Relaxed crystal structures

Co2FeSn (Fm-3m), relaxed in OFR2:
{"group": "Fm-3m", "cell": {"a": 5.929}, "sites": [["Co", "8c", 0.25, 0.25, 0.25], ["Fe", "4a", 0, 0, 0], ["Sn", "4b", 0.5, 0.5, 0.5]]}
